Relaxed structures: Y4P2S3

In Y4P2S3, every S atom was replaced by O, Se or Te. Each began in the structure of Y4P2S3, and the atoms and the lattice relaxed within its symmetry.

Y4P2S3 (P-6m2), relaxed in PBE (VASP):
{"group": "P-6m2", "cell": {"a": 8.221, "c": 3.811}, "sites": [["P", "1a", 0, 0, 0], ["P", "1e", "2/3", "1/3", 0], ["S", "3k", 0.2009, 0.4017, 0.5], ["Y", "1c", "1/3", "2/3", 0], ["Y", "3k", 0.3228, 0.1614, 0.5]]}

Y4P2O3 (P-6m2), unstable to distortion according to a learned potential, relaxed in r2SCAN (VASP):
{"group": "P-6m2", "cell": {"a": 7.175, "c": 3.7}, "sites": [["O", "3k", 0.2032, 0.4064, 0.5], ["P", "1a", 0, 0, 0], ["P", "1e", "2/3", "1/3", 0], ["Y", "1c", "1/3", "2/3", 0], ["Y", "3k", 0.3181, 0.159, 0.5]]}

Y4P2O3 (P-6m2), unstable to distortion according to a learned potential, relaxed in LDA (GPAW):
{"group": "P-6m2", "cell": {"a": 7.033, "c": 3.62}, "sites": [["O", "3k", 0.203, 0.406, 0.5], ["P", "1a", 0, 0, 0], ["P", "1e", "2/3", "1/3", 0], ["Y", "1c", "1/3", "2/3", 0], ["Y", "3k", 0.3198, 0.1599, 0.5]]}

Y4P2O3 (P-6m2), unstable to distortion according to a learned potential, relaxed in PBE (VASP):
{"group": "P-6m2", "cell": {"a": 7.193, "c": 3.702}, "sites": [["O", "3k", 0.203, 0.4059, 0.5], ["P", "1a", 0, 0, 0], ["P", "1e", "2/3", "1/3", 0], ["Y", "1c", "1/3", "2/3", 0], ["Y", "3k", 0.3183, 0.1592, 0.5]]}

Y4P2Se3 (P-6m2), unstable to distortion according to a learned potential, relaxed in PBE (VASP):
{"group": "P-6m2", "cell": {"a": 8.523, "c": 3.865}, "sites": [["P", "1a", 0, 0, 0], ["P", "1e", "2/3", "1/3", 0], ["Se", "3k", 0.1991, 0.3982, 0.5], ["Y", "1c", "1/3", "2/3", 0], ["Y", "3k", 0.3278, 0.1639, 0.5]]}

Y4P2Te3 (P-6m2), unstable to distortion according to a learned potential, relaxed in LDA (GPAW):
{"group": "P-6m2", "cell": {"a": 8.79, "c": 3.816}, "sites": [["P", "1a", 0, 0, 0], ["P", "1e", "2/3", "1/3", 0], ["Te", "3k", 0.1908, 0.3817, 0.5], ["Y", "1c", "1/3", "2/3", 0], ["Y", "3k", 0.3636, 0.1818, 0.5]]}

Y4P2Te3 (P-6m2), unstable to distortion according to a learned potential, relaxed in PBE (VASP):
{"group": "P-6m2", "cell": {"a": 9.005, "c": 3.922}, "sites": [["P", "1a", 0, 0, 0], ["P", "1e", "2/3", "1/3", 0], ["Te", "3k", 0.192, 0.384, 0.5], ["Y", "1c", "1/3", "2/3", 0], ["Y", "3k", 0.3589, 0.1794, 0.5]]}

Y4P2Se3 (P-6m2), held on the lattice of Y4P2S3, relaxed in r2SCAN (VASP):
{"group": "P-6m2", "cell": {"a": 8.204, "c": 3.84}, "sites": [["P", "1a", 0, 0, 0], ["P", "1e", "2/3", "1/3", 0], ["Se", "3k", 0.1996, 0.3993, 0.5], ["Y", "1c", "1/3", "2/3", 0], ["Y", "3k", 0.3342, 0.1671, 0.5]]}

Y4P2Se3 (P-6m2), held on the lattice of Y4P2S3, relaxed in LDA (GPAW):
{"group": "P-6m2", "cell": {"a": 8.047, "c": 3.724}, "sites": [["P", "1a", 0, 0, 0], ["P", "1e", "2/3", "1/3", 0], ["Se", "3k", 0.1978, 0.3956, 0.5], ["Y", "1c", "1/3", "2/3", 0], ["Y", "3k", 0.3421, 0.1711, 0.5]]}

Y4P2Se3 (P-6m2), held on the lattice of Y4P2S3, relaxed in PBE (VASP):
{"group": "P-6m2", "cell": {"a": 8.221, "c": 3.811}, "sites": [["P", "1a", 0, 0, 0], ["P", "1e", "2/3", "1/3", 0], ["Se", "3k", 0.1985, 0.397, 0.5], ["Y", "1c", "1/3", "2/3", 0], ["Y", "3k", 0.3386, 0.1693, 0.5]]}
